Relaxed structures from a DFT study of CCHCO adsorbed on Co(0001)

They can include metastable forms and reference structures, such as a clean host or a free molecule. Learned potentials proposed many of the starting structures, and made any amorphous part.

A slab (C3Co64HO, net moment 102 μB), relaxed in rev-vdW-DF2 with the first 32 atoms held:
69
Lattice="9.913 0 0 -4.9565 8.5849 0 0 0 22.5" pbc="T T F"
Co 0 1.431 6
Co 2.478 1.431 6
Co 4.957 1.431 6
Co 7.435 1.431 6
Co -1.239 3.577 6
Co 1.239 3.577 6
Co 3.717 3.577 6
Co 6.196 3.577 6
Co -2.478 5.723 6
Co 0 5.723 6
Co 2.478 5.723 6
Co 4.957 5.723 6
Co -3.717 7.87 6
Co -1.239 7.87 6
Co 1.239 7.87 6
Co 3.717 7.87 6
Co 1.239 0.715 8.001
Co 3.717 0.715 8.001
Co 6.196 0.715 8.001
Co 8.674 0.715 8.001
Co 0 2.862 8.001
Co 2.478 2.862 8.001
Co 4.957 2.862 8.001
Co 7.435 2.862 8.001
Co -1.239 5.008 8.001
Co 1.239 5.008 8.001
Co 3.717 5.008 8.001
Co 6.196 5.008 8.001
Co -2.478 7.154 8.001
Co 0 7.154 8.001
Co 2.478 7.154 8.001
Co 4.957 7.154 8.001
Co 2.491 1.426 10.022
Co 4.965 1.425 10.037
Co 7.444 1.429 10.035
Co 1.233 3.566 10.044
Co 3.724 3.575 10.029
Co 6.204 3.57 10.043
Co -2.48 5.722 10.036
Co 0.005 5.722 10.032
Co 2.486 5.719 10.029
Co 4.973 5.705 10.024
Co -3.714 7.864 10.031
Co -1.241 7.864 10.04
Co 1.244 7.866 10.031
Co 3.73 7.876 10.034
Co 0.001 1.437 10.068
Co -1.224 3.571 10.05
Co 3.75 0.718 11.971
Co 6.215 0.703 11.974
Co 8.668 0.681 12.048
Co 1.284 0.77 11.999
Co 2.503 2.88 11.953
Co 4.954 2.856 11.976
Co 7.42 2.863 11.974
Co -1.244 5.035 11.963
Co 1.243 5.023 11.967
Co 3.717 5.007 11.968
Co 6.196 4.984 11.985
Co 4.912 7.1 12.003
Co -0.003 7.159 11.973
Co 2.484 7.157 11.969
Co -0.027 2.918 12.082
Co -2.449 7.124 12.058
C -3.75 7.816 13.177
C -0.102 1.201 13.54
C 0.93 0.318 14.037
O -0.307 2.395 13.984
H 1.551 0.613 14.892

A slab (C3Co64HO, net moment 101.6 μB), relaxed in rev-vdW-DF2 with the first 32 atoms held:
69
Lattice="9.913 0 0 -4.9565 8.5849 0 0 0 22.5" pbc="T T F"
Co 0 1.431 6
Co 2.478 1.431 6
Co 4.957 1.431 6
Co 7.435 1.431 6
Co -1.239 3.577 6
Co 1.239 3.577 6
Co 3.717 3.577 6
Co 6.196 3.577 6
Co -2.478 5.723 6
Co 0 5.723 6
Co 2.478 5.723 6
Co 4.957 5.723 6
Co -3.717 7.87 6
Co -1.239 7.87 6
Co 1.239 7.87 6
Co 3.717 7.87 6
Co 1.239 0.715 8.001
Co 3.717 0.715 8.001
Co 6.196 0.715 8.001
Co 8.674 0.715 8.001
Co 0 2.862 8.001
Co 2.478 2.862 8.001
Co 4.957 2.862 8.001
Co 7.435 2.862 8.001
Co -1.239 5.008 8.001
Co 1.239 5.008 8.001
Co 3.717 5.008 8.001
Co 6.196 5.008 8.001
Co -2.478 7.154 8.001
Co 0 7.154 8.001
Co 2.478 7.154 8.001
Co 4.957 7.154 8.001
Co 0.006 1.429 10.007
Co 2.473 1.416 10.001
Co 4.959 1.428 10.029
Co 7.442 1.432 10.036
Co 1.241 3.57 10.049
Co 3.727 3.583 10.039
Co 6.203 3.579 10.028
Co -0.013 5.713 10.038
Co 2.487 5.72 10.043
Co 4.955 5.725 10.028
Co -3.72 7.863 10.039
Co -1.24 7.868 10.034
Co 1.243 7.864 10.023
Co 3.722 7.869 10.034
Co -1.228 3.584 10.061
Co -2.469 5.717 10.05
Co 1.241 0.742 11.962
Co 3.717 0.722 11.967
Co 6.203 0.711 11.965
Co 8.698 0.733 11.964
Co 2.53 2.83 12.008
Co 4.976 2.847 11.972
Co 7.428 2.842 11.972
Co 0.013 2.858 12.043
Co 6.161 5.009 11.965
Co 1.222 5.071 12.009
Co -2.494 7.176 11.971
Co -0.004 7.186 11.955
Co 2.489 7.182 11.97
Co 4.943 7.151 11.977
Co -1.301 5.023 12.069
Co 3.731 4.991 12.086
C 2.482 4.224 13.234
C 0.106 4.077 13.548
O -1.031 4.5 13.986
C 1.383 4.538 14.059
H 1.418 5.23 14.91

A slab (C3Co64HO, net moment 102 μB), relaxed in rev-vdW-DF2 with the first 32 atoms held:
69
Lattice="9.913 0 0 -4.9565 8.5849 0 0 0 22.5" pbc="T T F"
Co 0 1.431 6
Co 2.478 1.431 6
Co 4.957 1.431 6
Co 7.435 1.431 6
Co -1.239 3.577 6
Co 1.239 3.577 6
Co 3.717 3.577 6
Co 6.196 3.577 6
Co -2.478 5.723 6
Co 0 5.723 6
Co 2.478 5.723 6
Co 4.957 5.723 6
Co -3.717 7.87 6
Co -1.239 7.87 6
Co 1.239 7.87 6
Co 3.717 7.87 6
Co 1.239 0.715 8.001
Co 3.717 0.715 8.001
Co 6.196 0.715 8.001
Co 8.674 0.715 8.001
Co 0 2.862 8.001
Co 2.478 2.862 8.001
Co 4.957 2.862 8.001
Co 7.435 2.862 8.001
Co -1.239 5.008 8.001
Co 1.239 5.008 8.001
Co 3.717 5.008 8.001
Co 6.196 5.008 8.001
Co -2.478 7.154 8.001
Co 0 7.154 8.001
Co 2.478 7.154 8.001
Co 4.957 7.154 8.001
Co 0.008 1.443 10.044
Co 2.489 1.424 10.022
Co 4.961 1.438 10.041
Co 7.439 1.428 10.033
Co 3.724 3.579 10.031
Co 6.196 3.58 10.037
Co -2.467 5.721 10.043
Co 0.007 5.717 10.035
Co 2.479 5.711 10.034
Co 4.981 5.72 10.024
Co -3.711 7.867 10.029
Co -1.229 7.867 10.037
Co 1.245 7.868 10.031
Co 3.726 7.866 10.028
Co -1.226 3.568 10.05
Co 1.235 3.574 10.069
Co 1.237 0.687 11.953
Co 3.733 0.688 11.971
Co 6.191 0.718 11.973
Co 8.664 0.706 11.967
Co 2.456 2.798 12
Co 7.41 2.854 11.962
Co -1.246 5.023 11.973
Co 1.267 5.033 12.049
Co 6.218 5.022 11.984
Co 3.744 5.077 12.003
Co 0.021 7.146 11.974
Co 2.479 7.15 11.968
Co -2.473 7.162 11.976
Co 4.958 7.157 11.967
Co -0.062 2.857 12.082
Co 4.997 2.855 12.06
C 3.748 3.639 13.179
C 1.386 3.786 13.541
C 2.668 3.339 14.04
O 0.251 3.362 13.984
H 2.72 2.661 14.902
